Relaxed point defects in Cu3Au4Mg (I4/mmm)

Each is one defect in a periodic cell, named by the atoms that it adds and removes. Nearby atoms may have rearranged, and its site needn't be the most stable one. Unless it was free, the lattice is the bulk crystal's, which may come from another functional.

One Cu vacancy (Au36Cu26Mg9), relaxed in r2SCAN:
71
Lattice="6.1867 6.1867 7.1291 6.1867 -6.1867 7.1291 24.7467 0 14.2581" pbc="T T T"
Au 2.009 0 1.949
Cu 4.128 0 3.554
Au 6.187 0 5.279
Mg 8.277 0 7.11
Mg 8.215 -4.158 7.161
Mg 8.215 4.158 7.161
Au 10.31 -4.134 8.951
Au 8.239 -2.063 8.951
Au 12.373 -2.062 8.973
Au 10.312 0 8.973
Au 14.435 0 8.973
Au 8.239 2.063 8.951
Au 12.373 2.062 8.973
Au 10.31 4.134 8.951
Cu 12.373 -4.123 10.708
Cu 10.301 -2.072 10.667
Cu 14.445 -2.072 10.667
Cu 12.373 0 10.703
Cu 16.496 0 10.708
Cu 10.301 2.072 10.667
Cu 14.445 2.072 10.667
Cu 12.373 4.123 10.708
Au 14.424 -4.115 12.443
Au 12.373 -2.054 12.407
Au 16.488 -2.051 12.443
Au 14.427 0 12.407
Au 18.56 0 12.408
Au 12.373 2.054 12.407
Au 16.488 2.051 12.443
Au 14.424 4.115 12.443
Cu 16.506 -4.133 14.244
Mg 18.56 -2.09 14.24
Mg 18.56 2.09 14.24
Cu 16.506 4.133 14.244
Mg 22.718 -2.029 14.29
Cu 16.493 0 14.265
Cu 20.627 0 14.265
Cu 24.747 0 14.306
Mg 22.718 2.029 14.29
Au 22.694 -4.123 16.08
Au 20.623 -2.052 16.08
Au 18.56 0 16.093
Au 20.623 2.052 16.08
Au 22.694 4.123 16.08
Au 24.747 -2.009 16.207
Au 22.738 0 16.207
Au 24.747 2.009 16.207
Cu 24.747 -4.128 17.812
Cu 20.619 0 17.812
Cu 24.747 4.128 17.812
Cu 22.634 -2.113 17.854
Cu 26.86 -2.113 17.854
Cu 22.634 2.113 17.854
Cu 26.86 2.113 17.854
Au 24.747 -2.028 19.48
Au 22.719 0 19.48
Au 26.775 0 19.48
Au 24.747 2.028 19.48
Au 26.819 -4.136 19.572
Au 28.883 -2.072 19.572
Au 28.883 2.072 19.572
Au 26.819 4.136 19.572
Cu 26.801 -2.054 21.374
Cu 30.933 -2.067 21.394
Mg 24.747 0 21.368
Mg 28.843 0 21.369
Cu 26.801 2.054 21.374
Cu 30.933 2.067 21.394
Au 30.933 0 23.222
Cu 32.997 0 24.966
Au 35.066 0 26.665
